Relaxed crystal structures

Sc3CuO (Cmcm), relaxed in r2SCAN:
{"group": "Cmcm", "cell": {"a": 3.29, "b": 11.266, "c": 8.659}, "sites": [["Sc", "4c", 0, 0.0579, 0.25], ["Sc", "8f", 0, 0.3713, 0.06], ["Cu", "4c", 0, 0.7477, 0.25], ["O", "4a", 0, 0, 0]]}

PdCuZn3 (Pnma), relaxed in r2SCAN:
{"group": "Pnma", "cell": {"a": 5.276, "b": 3.837, "c": 13.22}, "sites": [["Pd", "4c", 0.0764, 0.25, 0.1552], ["Cu", "4c", 0.1383, 0.25, 0.5461], ["Zn", "4c", 0.0772, 0.25, 0.3576], ["Zn", "4c", 0.141, 0.25, 0.9543], ["Zn", "4c", 0.1691, 0.25, 0.7458]]}

PdCuZn3 (I4mm), relaxed in r2SCAN:
{"group": "I4mm", "cell": {"a": 3.074, "c": 14.148}, "sites": [["Zn", "2a", 0, 0, 0], ["Pd", "2a", 0, 0, 0.6041], ["Zn", "2a", 0, 0, 0.2058], ["Zn", "2a", 0, 0, 0.8092], ["Cu", "2a", 0, 0, 0.4042]]}

Ca3PdCu (P21/m), relaxed in r2SCAN:
{"group": "P2_1/m", "cell": {"a": 7.933, "b": 4.181, "c": 8.373, "beta": 110.86}, "sites": [["Ca", "2e", 0.0941, 0.25, 0.2297], ["Ca", "2e", 0.3124, 0.25, 0.9296], ["Ca", "2e", 0.634, 0.25, 0.4054], ["Pd", "2e", 0.6393, 0.25, 0.8038], ["Cu", "2e", 0.0466, 0.25, 0.5693]]}

KCuSn3 (I4mm), relaxed in r2SCAN:
{"group": "I4mm", "cell": {"a": 4.786, "c": 11.462}, "sites": [["K", "2a", 0, 0, 0], ["Cu", "2a", 0, 0, 0.3646], ["Sn", "2a", 0, 0, 0.5927], ["Sn", "4b", 0, 0.5, 0.2581]]}

SmCuAl3 (I4mm), relaxed in r2SCAN:
{"group": "I4mm", "cell": {"a": 4.184, "c": 10.561}, "sites": [["Sm", "2a", 0, 0, 0], ["Cu", "2a", 0, 0, 0.3686], ["Al", "2a", 0, 0, 0.5916], ["Al", "4b", 0, 0.5, 0.2511]]}

Ca3PdCu (R3), relaxed in r2SCAN:
{"group": "R3", "cell": {"a": 9.021, "c": 16.836}, "sites": [["Ca", "3a", 0, 0, 0], ["Ca", "3a", 0, 0, 0.2014], ["Ca", "3a", 0, 0, 0.7895], ["Ca", "9b", 0.0888, 0.4048, 0.0703], ["Ca", "9b", 0.91, 0.595, 0.9257], ["Pd", "9b", 0.3124, 0.2483, 0.1032], ["Cu", "9b", 0.6911, 0.7602, 0.8914]]}
